Relaxed structures from a DFT study of Sn at the coincidence interface of Mo(001) with TiN(001)

They can include metastable forms and reference structures, such as a clean host or a free molecule. Learned potentials proposed many of the starting structures, and made any amorphous part.

A periodic cell (Mo73N36SnTi36), relaxed in r2SCAN with the first 26 atoms held:
146
Lattice="6.3013 6.3013 0 -6.3013 6.3013 0 -0.3913 -0.3913 23.6406" pbc="T T T"
Ti 0.128 2.231 19.224
N -2.032 6.373 19.151
Ti 2.118 4.221 19.257
N -4.114 4.291 19.339
Ti 0.077 6.375 19.267
Ti -2.03 8.482 19.267
Ti 2.101 8.51 19.252
Ti 0.106 10.506 19.252
Ti -2.035 4.213 19.351
N 0.045 4.298 19.352
N 4.235 4.281 19.358
N 2.178 6.338 19.358
Ti -4.191 6.37 19.351
Ti 4.269 6.372 19.354
N 0.043 8.448 19.354
N -4.107 8.45 19.352
N 0.029 0.049 19.465
N -2.054 2.132 19.465
Mo -3.588 4.816 21.495
Mo -0.289 4.812 21.5
Mo 2.977 5.08 21.509
Mo -3.592 8.115 21.5
Mo -0.277 8.128 21.508
Mo -0.518 1.585 21.584
Mo 3.044 7.966 21.555
Mo -0.438 11.449 21.555
Mo 0.068 2.171 0.986
Mo -3.088 5.318 0.971
Mo 0.054 5.32 0.965
Mo 3.194 5.297 0.972
Mo -3.083 8.459 0.966
Mo 0.048 8.453 0.971
Mo 3.191 8.47 0.987
Mo 0.065 11.596 0.987
Mo -1.521 3.745 2.518
Mo 1.633 3.736 2.509
Mo -4.662 6.884 2.518
Mo -1.518 6.887 2.491
Mo 1.625 6.883 2.51
Mo -1.521 10.03 2.51
Mo 1.63 10.035 2.518
Mo 4.781 6.884 2.564
Mo 0.057 2.163 4.111
Mo -3.094 5.311 4.125
Mo 0.055 5.321 4.116
Mo 3.204 5.308 4.124
Mo -3.087 8.461 4.118
Mo 0.054 8.461 4.143
Mo 3.198 8.462 4.125
Mo 0.057 11.603 4.124
Mo -1.525 3.74 5.66
Mo 1.637 3.742 5.657
Mo -4.667 6.881 5.659
Mo -1.519 6.888 5.669
Mo 1.632 6.887 5.673
Mo 4.774 6.88 5.675
Mo -1.519 10.037 5.674
Mo 1.629 10.036 5.675
Mo 0.056 2.161 7.187
Mo -3.094 5.312 7.259
Mo 0.056 5.338 7.261
Mo 3.205 5.309 7.254
Mo -3.069 8.463 7.263
Mo 0.055 8.46 7.281
Mo 3.181 8.462 7.261
Mo 0.056 11.587 7.261
Mo -1.406 3.625 8.735
Mo 1.521 3.625 8.736
Mo -4.782 6.999 8.735
Mo 4.893 6.999 8.74
Mo -1.628 6.777 8.823
Mo 1.741 6.776 8.824
Mo -1.631 10.148 8.826
Mo 1.743 10.145 8.821
Sn 0.056 8.463 10.204
Mo 0.058 2.16 10.57
Mo 0.061 5.601 10.588
Mo -2.808 8.462 10.587
Mo 2.916 8.462 10.593
Mo 0.058 11.321 10.591
Mo -2.177 4.389 11.01
Mo 2.289 4.393 11.012
Mo -4.018 6.229 11.011
Mo 4.131 6.233 11.017
N 0.058 6.342 12.81
N -2.064 8.462 12.809
N 2.179 8.46 12.825
N 0.056 10.583 12.827
N 0.055 2.158 12.898
Ti 0.055 0.109 12.977
Ti -1.994 2.16 12.977
Ti 2.107 2.163 12.982
Ti -4.202 4.202 13.008
Ti 0.059 4.21 12.979
N -2.045 4.262 13.03
N 2.159 4.262 13.038
N -4.144 6.36 13.031
Ti -1.985 6.419 12.995
Ti 2.101 6.418 13.005
N 4.258 6.361 13.044
Ti 0.057 8.461 12.996
Ti -1.987 10.506 13.004
N -2.046 6.359 15.047
Ti 0.061 6.361 15.049
Ti -2.042 8.466 15.048
N 0.059 8.463 15.049
N 0.057 0.056 15.092
N -2.048 2.161 15.091
Ti 0.055 2.159 15.131
N -4.141 4.263 15.075
Ti -2.044 4.258 15.053
N 0.056 4.265 15.078
Ti 2.158 4.262 15.072
N 4.258 4.264 15.076
Ti -4.147 6.36 15.053
N 2.161 6.362 15.076
Ti 4.26 6.362 15.073
N -4.14 8.46 15.078
Ti 2.158 8.462 15.072
Ti 0.056 10.563 15.073
Ti 0.045 8.45 17.146
N 0.057 2.161 17.192
N -2.044 4.249 17.21
Ti -4.123 4.282 17.191
Ti 0.038 4.28 17.202
N 2.158 4.262 17.188
Ti 4.257 4.291 17.21
N -4.156 6.361 17.21
Ti -2.052 6.353 17.191
N 0.065 6.361 17.184
Ti 2.187 6.361 17.21
N 4.263 6.367 17.23
Ti -4.126 8.443 17.202
N -2.043 8.471 17.184
N 2.162 8.463 17.187
N 0.058 10.566 17.187
Ti 0.04 0.061 17.253
Ti -2.043 2.143 17.253
Mo -1.912 6.493 22.936
Mo 1.241 3.345 22.985
Mo -1.909 3.368 23.023
Mo -5.039 6.496 23.022
Mo 1.221 6.498 22.98
Mo -1.906 9.626 22.981
Mo 1.232 9.635 22.99
Mo 4.383 6.487 23.171

A periodic cell (Mo73N36SnTi36), relaxed in r2SCAN with the first 26 atoms held:
146
Lattice="6.3013 6.3013 0 -6.3013 6.3013 0 -0.3913 -0.3913 23.6406" pbc="T T T"
Ti 0.128 2.231 19.224
N -2.032 6.373 19.151
Ti 2.118 4.221 19.257
N -4.114 4.291 19.339
Ti 0.077 6.375 19.267
Ti -2.03 8.482 19.267
Ti 2.101 8.51 19.252
Ti 0.106 10.506 19.252
Ti -2.035 4.213 19.351
N 0.045 4.298 19.352
N 4.235 4.281 19.358
N 2.178 6.338 19.358
Ti -4.191 6.37 19.351
Ti 4.269 6.372 19.354
N 0.043 8.448 19.354
N -4.107 8.45 19.352
N 0.029 0.049 19.465
N -2.054 2.132 19.465
Mo -3.588 4.816 21.495
Mo -0.289 4.812 21.5
Mo 2.977 5.08 21.509
Mo -3.592 8.115 21.5
Mo -0.277 8.128 21.508
Mo -0.518 1.585 21.584
Mo 3.044 7.966 21.555
Mo -0.438 11.449 21.555
Mo 0.086 2.171 0.976
Mo -3.07 5.318 0.963
Mo 0.07 5.322 0.96
Mo 3.21 5.295 0.965
Mo -3.064 8.458 0.96
Mo 0.065 8.452 0.961
Mo 3.205 8.469 0.983
Mo 0.08 11.595 0.982
Mo -1.496 3.744 2.505
Mo 1.656 3.735 2.5
Mo -4.639 6.885 2.508
Mo -1.496 6.887 2.492
Mo 1.647 6.884 2.504
Mo -1.497 10.029 2.509
Mo 1.653 10.036 2.513
Mo 4.805 6.883 2.552
Mo 0.086 2.161 4.088
Mo -3.065 5.311 4.105
Mo 0.086 5.318 4.107
Mo 3.234 5.306 4.105
Mo -3.058 8.46 4.107
Mo 0.085 8.459 4.114
Mo 3.229 8.462 4.121
Mo 0.087 11.603 4.116
Mo -1.488 3.746 5.629
Mo 1.676 3.739 5.639
Mo -4.627 6.882 5.641
Mo 4.811 6.874 5.646
Mo -1.486 6.886 5.67
Mo 1.674 6.885 5.659
Mo -1.487 10.037 5.673
Mo 1.671 10.035 5.663
Mo 0.107 2.161 7.155
Mo -3.054 5.327 7.244
Mo 0.094 5.347 7.247
Mo 3.245 5.294 7.241
Mo 0.096 8.459 7.226
Mo 3.237 8.46 7.235
Mo 0.094 11.576 7.248
Mo -3.008 8.462 7.258
Mo 1.56 3.607 8.728
Mo -1.322 3.673 8.685
Mo 4.982 6.947 8.69
Mo -4.741 7.017 8.727
Mo 1.772 6.725 8.783
Mo 1.776 10.2 8.786
Mo -1.542 6.835 8.864
Mo -1.545 10.09 8.864
Mo 0.194 8.464 9.973
Sn 3.174 8.46 10.34
Mo 0.148 2.159 10.523
Mo 0.075 5.757 10.71
Mo -2.638 8.465 10.66
Mo 0.068 11.173 10.703
Mo 2.286 4.367 11.009
Mo -2.108 4.539 10.996
Mo 4.192 6.083 11.005
Mo -4.017 6.253 11.007
Ti 0.03 8.464 12.637
N -2.063 8.463 12.841
N 0.036 2.158 12.887
N 0.058 6.351 12.854
N 0.056 10.574 12.868
Ti 0.045 0.127 12.989
Ti -2.056 2.161 12.959
Ti 2.094 2.163 12.993
Ti -4.192 4.18 13.018
Ti 0.048 4.193 12.992
N -2.057 4.264 13.02
N 2.152 4.258 13.04
N -4.15 6.366 13.031
Ti -1.996 6.416 13.017
Ti 2.112 6.443 13.019
N 4.245 6.36 13.033
N 2.11 8.46 13.044
Ti -1.997 10.511 13.028
Ti -2.05 4.247 15.047
Ti 0.055 6.386 15.049
N 0.049 0.052 15.092
N -2.057 2.161 15.091
Ti 0.047 2.162 15.124
N 2.158 2.159 15.083
N -4.15 4.266 15.08
N 0.047 4.272 15.08
Ti 2.144 4.254 15.073
N 4.252 4.271 15.085
Ti -4.158 6.367 15.054
N -2.053 6.354 15.055
N 2.153 6.361 15.081
Ti 4.254 6.374 15.067
Ti -2.029 8.467 15.063
N 0.042 8.465 15.053
Ti 2.117 8.464 15.126
Ti 0.052 10.54 15.074
Ti 0.035 0.06 17.248
N 0.052 2.161 17.193
N -2.049 4.249 17.208
Ti -4.13 4.283 17.196
Ti 0.032 4.28 17.199
N 2.154 4.262 17.19
Ti 4.256 4.288 17.204
N -4.16 6.361 17.213
Ti -2.054 6.356 17.189
N 0.061 6.363 17.186
Ti 2.181 6.363 17.213
N 4.258 6.368 17.227
Ti -4.129 8.442 17.2
N -2.046 8.471 17.187
Ti 0.036 8.451 17.21
N 2.154 8.463 17.212
N 0.054 10.565 17.189
Ti -2.046 2.144 17.263
Mo -1.904 6.493 22.938
Mo 1.251 3.346 22.981
Mo -1.901 3.368 23.016
Mo -5.03 6.496 23.017
Mo 1.227 6.498 22.978
Mo -1.898 9.628 22.981
Mo 1.241 9.636 22.989
Mo 4.389 6.487 23.165

A periodic cell (Mo73N36SnTi36), relaxed in r2SCAN with the first 26 atoms held:
146
Lattice="6.3013 6.3013 0 -6.3013 6.3013 0 -0.3913 -0.3913 23.6406" pbc="T T T"
Ti 0.128 2.231 19.224
N -2.032 6.373 19.151
Ti 2.118 4.221 19.257
N -4.114 4.291 19.339
Ti 0.077 6.375 19.267
Ti -2.03 8.482 19.267
Ti 2.101 8.51 19.252
Ti 0.106 10.506 19.252
Ti -2.035 4.213 19.351
N 0.045 4.298 19.352
N 4.235 4.281 19.358
N 2.178 6.338 19.358
Ti -4.191 6.37 19.351
Ti 4.269 6.372 19.354
N 0.043 8.448 19.354
N -4.107 8.45 19.352
N 0.029 0.049 19.465
N -2.054 2.132 19.465
Mo -3.588 4.816 21.495
Mo -0.289 4.812 21.5
Mo 2.977 5.08 21.509
Mo -3.592 8.115 21.5
Mo -0.277 8.128 21.508
Mo -0.518 1.585 21.584
Mo 3.044 7.966 21.555
Mo -0.438 11.449 21.555
Mo 0.068 2.155 0.977
Mo -3.088 5.302 0.963
Mo 0.055 5.307 0.96
Mo 3.195 5.28 0.964
Mo -3.081 8.442 0.96
Mo 0.047 8.437 0.959
Mo 3.189 8.453 0.982
Mo 0.065 11.579 0.981
Mo -1.521 3.72 2.504
Mo 1.634 3.712 2.496
Mo -4.663 6.86 2.508
Mo -1.518 6.864 2.488
Mo 1.625 6.861 2.503
Mo -1.521 10.006 2.508
Mo 1.629 10.012 2.516
Mo 4.781 6.861 2.555
Mo 0.057 2.133 4.088
Mo -3.096 5.281 4.104
Mo 0.055 5.287 4.112
Mo 3.206 5.278 4.105
Mo -3.088 8.431 4.107
Mo 0.054 8.429 4.113
Mo 3.198 8.431 4.116
Mo 0.056 11.573 4.115
Mo -1.53 3.703 5.628
Mo 1.642 3.704 5.626
Mo -4.669 6.84 5.641
Mo -1.521 6.845 5.657
Mo 1.632 6.844 5.658
Mo 4.775 6.839 5.656
Mo -1.519 10.004 5.673
Mo 1.629 10.001 5.675
Mo 0.055 2.109 7.155
Mo -3.107 5.272 7.245
Mo 0.057 5.28 7.236
Mo 3.221 5.27 7.242
Mo -3.058 8.423 7.247
Mo 0.054 8.415 7.224
Mo 3.17 8.423 7.246
Mo 0.057 11.526 7.258
Mo -1.459 3.539 8.683
Mo 1.572 3.539 8.684
Mo -4.798 6.958 8.727
Mo 4.912 6.959 8.732
Mo 1.79 6.747 8.783
Mo -1.675 6.75 8.787
Mo -1.572 10.062 8.861
Mo 1.684 10.062 8.859
Mo 0.059 8.334 9.978
Sn 0.058 5.341 10.337
Mo 0.052 2.062 10.519
Mo -2.659 8.454 10.697
Mo 2.764 8.451 10.706
Mo 0.059 11.148 10.665
Mo -2.326 4.325 10.996
Mo 2.445 4.331 10.997
Mo -4.041 6.23 11.007
Mo 4.157 6.236 11.015
Ti 0.061 8.495 12.64
N 0.056 2.178 12.885
N -2.053 8.464 12.852
N 2.172 8.463 12.867
N 0.057 10.585 12.86
Ti 0.058 0.126 12.99
Ti -1.977 2.173 12.99
Ti 2.092 2.175 12.992
Ti -4.197 4.215 13.03
N -2.045 4.277 13.019
Ti 0.062 4.273 12.963
N 2.163 4.278 13.027
N -4.148 6.37 13.031
Ti -1.958 6.413 13.008
N 0.06 6.416 13.028
Ti 2.081 6.412 13.018
N 4.265 6.371 13.044
Ti -1.989 10.519 13.027
Ti -2.031 4.266 15.047
Ti -2.016 8.472 15.049
N 0.059 0.063 15.097
N -2.051 2.171 15.092
Ti 0.058 2.175 15.125
N 2.17 2.169 15.078
N -4.134 4.272 15.084
N 0.057 4.277 15.077
Ti 2.148 4.268 15.065
N 4.255 4.273 15.084
Ti -4.153 6.373 15.055
N -2.046 6.37 15.051
Ti 0.063 6.402 15.105
N 2.164 6.372 15.081
Ti 4.268 6.376 15.074
N 0.06 8.481 15.052
Ti 2.134 8.471 15.074
Ti 0.059 10.551 15.088
Ti 0.041 0.063 17.25
Ti -2.045 2.149 17.248
N 0.056 2.165 17.192
Ti -4.124 4.284 17.188
N -2.043 4.254 17.208
Ti 0.039 4.282 17.213
N 2.159 4.267 17.185
Ti 4.259 4.293 17.203
N -4.155 6.366 17.212
Ti -2.052 6.36 17.196
N 0.065 6.371 17.209
Ti 2.188 6.369 17.213
N 4.264 6.372 17.232
Ti -4.125 8.45 17.199
N -2.041 8.476 17.187
Ti 0.046 8.459 17.21
N 2.161 8.469 17.189
N 0.059 10.571 17.19
Mo -1.912 6.484 22.935
Mo 1.24 3.337 22.978
Mo -1.909 3.362 23.017
Mo -5.038 6.489 23.017
Mo 1.221 6.49 22.976
Mo -1.907 9.619 22.979
Mo 1.232 9.628 22.989
Mo 4.383 6.479 23.167

A periodic cell (Mo73N36SnTi36), relaxed in r2SCAN with the first 26 atoms held:
146
Lattice="6.3013 6.3013 0 -6.3013 6.3013 0 -0.3913 -0.3913 23.6406" pbc="T T T"
Ti 0.128 2.231 19.224
N -2.032 6.373 19.151
Ti 2.118 4.221 19.257
N -4.114 4.291 19.339
Ti 0.077 6.375 19.267
Ti -2.03 8.482 19.267
Ti 2.101 8.51 19.252
Ti 0.106 10.506 19.252
Ti -2.035 4.213 19.351
N 0.045 4.298 19.352
N 4.235 4.281 19.358
N 2.178 6.338 19.358
Ti -4.191 6.37 19.351
Ti 4.269 6.372 19.354
N 0.043 8.448 19.354
N -4.107 8.45 19.352
N 0.029 0.049 19.465
N -2.054 2.132 19.465
Mo -3.588 4.816 21.495
Mo -0.289 4.812 21.5
Mo 2.977 5.08 21.509
Mo -3.592 8.115 21.5
Mo -0.277 8.128 21.508
Mo -0.518 1.585 21.584
Mo 3.044 7.966 21.555
Mo -0.438 11.449 21.555
Mo 0.071 2.168 0.981
Mo -3.086 5.316 0.969
Mo 0.057 5.319 0.961
Mo 3.196 5.294 0.964
Mo 0.052 8.449 0.964
Mo -3.078 8.455 0.965
Mo 3.193 8.468 0.984
Mo 0.068 11.592 0.985
Mo -1.518 3.742 2.527
Mo 1.635 3.735 2.504
Mo -4.659 6.881 2.518
Mo -1.515 6.884 2.495
Mo 1.628 6.88 2.528
Mo -1.517 10.025 2.512
Mo 1.633 10.031 2.521
Mo 4.784 6.882 2.559
Mo 0.058 2.162 4.107
Mo -3.089 5.307 4.117
Mo 0.06 5.317 4.101
Mo 3.212 5.301 4.085
Mo -3.081 8.453 4.111
Mo 0.062 8.453 4.126
Mo 3.199 8.457 4.11
Mo 0.065 11.597 4.119
Mo 1.637 3.736 5.636
Mo -1.525 3.742 5.666
Mo -4.668 6.883 5.659
Mo -1.528 6.878 5.678
Mo 1.633 6.886 5.683
Mo 4.782 6.881 5.655
Mo -1.498 10.016 5.655
Mo 1.64 10.045 5.683
Mo 3.279 5.233 7.124
Mo 0.058 2.162 7.187
Mo 0.025 5.334 7.234
Mo 3.185 8.493 7.232
Mo -3.102 5.321 7.252
Mo -3.059 8.45 7.267
Mo 0.054 8.46 7.262
Mo 0.069 11.579 7.266
Mo 1.498 3.622 8.735
Mo -4.809 7.028 8.74
Mo 4.901 7.02 8.735
Mo -1.404 3.622 8.758
Mo -1.678 6.778 8.864
Mo -1.595 10.113 8.862
Mo 1.745 10.198 8.861
Sn 1.946 6.577 8.987
Mo 0.106 8.416 9.93
Mo 0.054 2.158 10.565
Mo -2.727 8.469 10.601
Mo 0.057 11.244 10.604
Mo 0.002 5.742 10.759
Mo 2.784 8.523 10.761
Mo -2.189 4.403 11.021
Mo 2.292 4.367 11.032
Mo -4.029 6.243 11.008
Mo 4.159 6.231 11.036
Ti 0.064 8.462 12.489
N -2.045 8.465 12.825
N 0.056 10.567 12.842
N 0.056 2.159 12.905
N 0.055 6.362 12.851
N 2.161 8.465 12.864
Ti 0.057 0.116 12.982
Ti -1.984 2.165 12.991
Ti 2.102 2.164 12.984
Ti -4.206 4.217 13.022
Ti 0.055 4.201 12.992
N -2.049 4.268 13.049
N 2.16 4.262 13.05
N -4.144 6.364 13.029
Ti -1.997 6.427 13.009
Ti 2.112 6.412 13.022
Ti -1.978 10.501 13.019
N 4.261 6.362 13.055
Ti 0.056 6.391 15.04
N 0.059 8.465 15.043
N -2.055 2.162 15.099
Ti 0.055 2.164 15.132
N -4.143 4.268 15.08
Ti -2.042 4.259 15.064
N 0.056 4.275 15.086
Ti 2.157 4.255 15.074
N 4.26 4.266 15.079
N -6.243 6.353 15.094
Ti -4.15 6.367 15.057
N -2.047 6.362 15.051
N 2.16 6.364 15.081
Ti 4.267 6.365 15.077
N -4.132 8.462 15.08
Ti -2.013 8.468 15.06
Ti 2.131 8.467 15.062
Ti 0.057 10.534 15.084
Ti 0.041 0.06 17.25
N 0.055 2.162 17.195
Ti -4.127 4.28 17.185
N -2.044 4.251 17.213
Ti 0.039 4.285 17.204
N 2.159 4.263 17.19
Ti 4.259 4.289 17.199
N -4.156 6.362 17.213
Ti -2.05 6.358 17.187
N 0.066 6.366 17.182
Ti 2.184 6.365 17.204
N 4.262 6.367 17.231
Ti -4.125 8.443 17.201
Ti 0.047 8.45 17.205
N -2.039 8.471 17.186
N 2.158 8.464 17.185
N 0.058 10.564 17.189
Ti -2.048 2.143 17.252
Mo -1.912 6.492 22.939
Mo 1.241 3.345 22.985
Mo -1.908 3.367 23.024
Mo -5.036 6.495 23.02
Mo 1.223 6.497 22.989
Mo -1.905 9.626 22.981
Mo 1.234 9.636 22.993
Mo 4.385 6.487 23.171

A periodic cell (Mo73N36SnTi36), relaxed in r2SCAN with the first 26 atoms held:
146
Lattice="6.3013 6.3013 0 -6.3013 6.3013 0 -0.3913 -0.3913 23.6406" pbc="T T T"
Ti 0.128 2.231 19.224
N -2.032 6.373 19.151
Ti 2.118 4.221 19.257
N -4.114 4.291 19.339
Ti 0.077 6.375 19.267
Ti -2.03 8.482 19.267
Ti 2.101 8.51 19.252
Ti 0.106 10.506 19.252
Ti -2.035 4.213 19.351
N 0.045 4.298 19.352
N 4.235 4.281 19.358
N 2.178 6.338 19.358
Ti -4.191 6.37 19.351
Ti 4.269 6.372 19.354
N 0.043 8.448 19.354
N -4.107 8.45 19.352
N 0.029 0.049 19.465
N -2.054 2.132 19.465
Mo -3.588 4.816 21.495
Mo -0.289 4.812 21.5
Mo 2.977 5.08 21.509
Mo -3.592 8.115 21.5
Mo -0.277 8.128 21.508
Mo -0.518 1.585 21.584
Mo 3.044 7.966 21.555
Mo -0.438 11.449 21.555
Mo 0.071 2.174 0.981
Mo -3.087 5.32 0.962
Mo 0.057 5.326 0.963
Mo 3.194 5.298 0.969
Mo -3.079 8.462 0.965
Mo 0.051 8.456 0.964
Mo 3.192 8.471 0.984
Mo 0.066 11.598 0.983
Mo -1.519 3.745 2.511
Mo 1.635 3.738 2.51
Mo -4.661 6.886 2.512
Mo -1.515 6.89 2.496
Mo 1.626 6.885 2.512
Mo -1.519 10.031 2.513
Mo 1.632 10.037 2.538
Mo 4.781 6.885 2.573
Mo 0.056 2.161 4.107
Mo -3.089 5.316 4.084
Mo 0.062 5.323 4.109
Mo 3.207 5.311 4.117
Mo -3.083 8.467 4.11
Mo 0.06 8.466 4.125
Mo 3.197 8.465 4.111
Mo 0.059 11.603 4.111
Mo -1.519 3.738 5.639
Mo -4.668 6.885 5.638
Mo 1.632 3.737 5.659
Mo -1.499 6.906 5.651
Mo 1.64 6.874 5.68
Mo 4.774 6.876 5.681
Mo -1.531 10.044 5.681
Mo 1.628 10.032 5.69
Mo -3.02 5.385 7.124
Mo 0.055 2.158 7.188
Mo 3.183 8.425 7.234
Mo 0.023 11.588 7.235
Mo 0.067 5.343 7.268
Mo 3.196 5.296 7.25
Mo -3.062 8.471 7.267
Mo 0.05 8.455 7.261
Mo -1.405 3.6 8.732
Mo 1.49 3.594 8.742
Mo -4.804 6.998 8.731
Mo 4.895 6.998 8.763
Mo 1.74 6.725 8.861
Mo -1.594 6.811 8.864
Mo -1.682 10.145 8.864
Sn 1.945 10.348 8.989
Mo 0.104 8.51 9.931
Mo 0.054 2.151 10.566
Mo 0.059 5.681 10.606
Mo -2.727 8.458 10.603
Mo 2.78 8.399 10.76
Mo -0.002 11.184 10.759
Mo -2.145 4.391 11.03
Mo 2.275 4.378 11.01
Mo 4.112 6.214 11.029
Mo -4.014 6.258 11.031
Ti 0.064 8.467 12.488
N 0.058 6.359 12.828
N -2.045 8.461 12.825
N 0.055 2.157 12.906
N 2.161 8.456 12.863
N 0.053 10.564 12.863
Ti 0.051 0.118 12.991
Ti -1.985 2.154 12.991
Ti 2.101 2.163 12.985
Ti -4.193 4.21 13.022
Ti 0.06 4.202 12.984
N -2.041 4.262 13.042
N 2.159 4.261 13.037
N -4.143 6.363 13.043
Ti -1.977 6.426 13.007
Ti 2.098 6.404 13.021
Ti -1.999 10.501 13.02
N 4.254 6.355 13.062
N -2.045 6.36 15.049
N 0.059 8.462 15.042
N -2.055 2.159 15.099
Ti 0.055 2.158 15.132
N -4.141 4.263 15.08
Ti -2.037 4.257 15.057
N 0.056 4.272 15.081
Ti 2.153 4.255 15.075
N 4.257 4.263 15.081
N -6.245 6.35 15.099
Ti -4.147 6.366 15.057
Ti 0.058 6.392 15.06
N 2.16 6.359 15.081
Ti 4.261 6.362 15.083
N -4.132 8.459 15.081
Ti -2.012 8.463 15.06
Ti 2.13 8.459 15.061
Ti 0.054 10.534 15.061
N 0.056 2.159 17.195
N -2.045 4.25 17.212
Ti -4.127 4.278 17.187
Ti 0.038 4.281 17.201
N 2.158 4.261 17.19
Ti 4.26 4.286 17.203
N -4.155 6.36 17.213
Ti -2.049 6.355 17.186
N 0.065 6.365 17.186
Ti 2.183 6.364 17.202
N 4.262 6.366 17.233
Ti -4.125 8.442 17.202
N -2.04 8.47 17.185
Ti 0.046 8.45 17.206
N 2.158 8.463 17.184
N 0.059 10.562 17.183
Ti 0.041 0.056 17.252
Ti -2.048 2.144 17.252
Mo -1.911 6.496 22.939
Mo 1.241 3.346 22.982
Mo -1.909 3.369 23.021
Mo -5.038 6.497 23.021
Mo 1.222 6.498 22.981
Mo -1.908 9.628 22.982
Mo 1.233 9.638 23.002
Mo 4.383 6.488 23.174

A periodic cell (Mo73N36SnTi36), relaxed in r2SCAN with the first 26 atoms held:
146
Lattice="6.3013 6.3013 0 -6.3013 6.3013 0 -0.3913 -0.3913 23.6406" pbc="T T T"
Ti 0.128 2.231 19.224
N -2.032 6.373 19.151
Ti 2.118 4.221 19.257
N -4.114 4.291 19.339
Ti 0.077 6.375 19.267
Ti -2.03 8.482 19.267
Ti 2.101 8.51 19.252
Ti 0.106 10.506 19.252
Ti -2.035 4.213 19.351
N 0.045 4.298 19.352
N 4.235 4.281 19.358
N 2.178 6.338 19.358
Ti -4.191 6.37 19.351
Ti 4.269 6.372 19.354
N 0.043 8.448 19.354
N -4.107 8.45 19.352
N 0.029 0.049 19.465
N -2.054 2.132 19.465
Mo -3.588 4.816 21.495
Mo -0.289 4.812 21.5
Mo 2.977 5.08 21.509
Mo -3.592 8.115 21.5
Mo -0.277 8.128 21.508
Mo -0.518 1.585 21.584
Mo 3.044 7.966 21.555
Mo -0.438 11.449 21.555
Mo 0.066 2.169 0.981
Mo -3.089 5.315 0.962
Mo 0.054 5.319 0.962
Mo 3.193 5.295 0.969
Mo 0.045 8.449 0.963
Mo -3.083 8.458 0.963
Mo 3.187 8.466 0.984
Mo 0.061 11.592 0.985
Mo -1.521 3.743 2.511
Mo 1.632 3.734 2.518
Mo -4.663 6.882 2.512
Mo -1.52 6.884 2.511
Mo 1.622 6.881 2.513
Mo -1.521 10.025 2.512
Mo 1.628 10.031 2.522
Mo 4.779 6.882 2.565
Mo 0.058 2.162 4.107
Mo -3.1 5.305 4.084
Mo 0.052 5.317 4.101
Mo 3.201 5.303 4.117
Mo -3.087 8.456 4.103
Mo 0.049 8.454 4.124
Mo 3.192 8.454 4.119
Mo 0.05 11.596 4.118
Mo -1.522 3.735 5.639
Mo -4.671 6.882 5.638
Mo 1.639 3.741 5.664
Mo -1.517 6.886 5.681
Mo 1.642 6.877 5.68
Mo 4.779 6.882 5.674
Mo -1.527 10.046 5.681
Mo 1.611 10.015 5.658
Mo -3.165 5.239 7.128
Mo 0.058 2.162 7.187
Mo 0.09 5.334 7.234
Mo 3.217 5.318 7.25
Mo -3.069 8.495 7.235
Mo 0.058 8.462 7.259
Mo 3.174 8.45 7.266
Mo 0.046 11.579 7.266
Mo -1.383 3.621 8.732
Mo -4.782 7.019 8.73
Mo 4.925 7.028 8.745
Mo 1.519 3.621 8.758
Mo 1.794 6.774 8.861
Mo 1.712 10.116 8.859
Mo -1.628 10.196 8.862
Sn -1.825 6.579 8.991
Mo 0.016 8.419 9.93
Mo 0.058 2.157 10.565
Mo 2.836 8.464 10.604
Mo 0.06 11.244 10.602
Mo 0.121 5.741 10.76
Mo -2.67 8.527 10.757
Mo -2.177 4.36 11.03
Mo 2.305 4.408 11.021
Mo -4.045 6.226 11.031
Mo 4.143 6.246 11.015
Ti 0.059 8.463 12.487
N 2.162 8.462 12.844
N 0.057 10.566 12.845
N 0.055 2.158 12.906
N 0.062 6.362 12.852
N -2.043 8.466 12.851
Ti 0.057 0.116 12.981
Ti -1.988 2.161 12.981
Ti 2.099 2.168 12.993
Ti -4.208 4.196 13.019
Ti 0.066 4.201 12.992
N -2.043 4.261 13.042
N -4.145 6.361 13.043
Ti -1.992 6.412 13.009
Ti 2.115 6.425 13.022
N 4.26 6.363 13.041
Ti -1.98 10.52 13.02
N 2.165 4.269 13.057
Ti 0.063 6.391 15.04
Ti -2.013 8.469 15.039
N 0.06 8.465 15.046
N -2.053 2.161 15.093
Ti 0.061 2.164 15.131
N -4.141 4.264 15.078
Ti -2.042 4.252 15.057
N 0.057 4.276 15.087
Ti 2.157 4.259 15.081
N 4.261 4.268 15.081
N -6.243 6.352 15.094
Ti -4.152 6.362 15.057
N -2.044 6.361 15.05
N 2.164 6.365 15.081
Ti 4.266 6.369 15.076
N -4.129 8.462 15.086
Ti 2.129 8.466 15.085
Ti 0.06 10.534 15.085
Ti -2.044 2.143 17.25
N 0.058 2.161 17.195
Ti -4.124 4.281 17.183
N -2.044 4.25 17.212
Ti 0.037 4.284 17.205
N 2.159 4.263 17.192
Ti 4.261 4.289 17.202
N -4.155 6.361 17.213
Ti -2.048 6.357 17.189
N 0.066 6.366 17.183
Ti 2.184 6.364 17.202
N 4.263 6.367 17.231
Ti -4.121 8.442 17.204
Ti 0.045 8.45 17.207
N -2.039 8.471 17.182
N 2.16 8.464 17.189
N 0.059 10.564 17.189
Ti 0.041 0.059 17.25
Mo -1.912 6.493 22.95
Mo 1.241 3.345 22.988
Mo -1.909 3.368 23.021
Mo -5.036 6.497 23.021
Mo 1.222 6.497 22.982
Mo -1.907 9.628 22.983
Mo 1.231 9.636 22.993
Mo 4.383 6.486 23.17
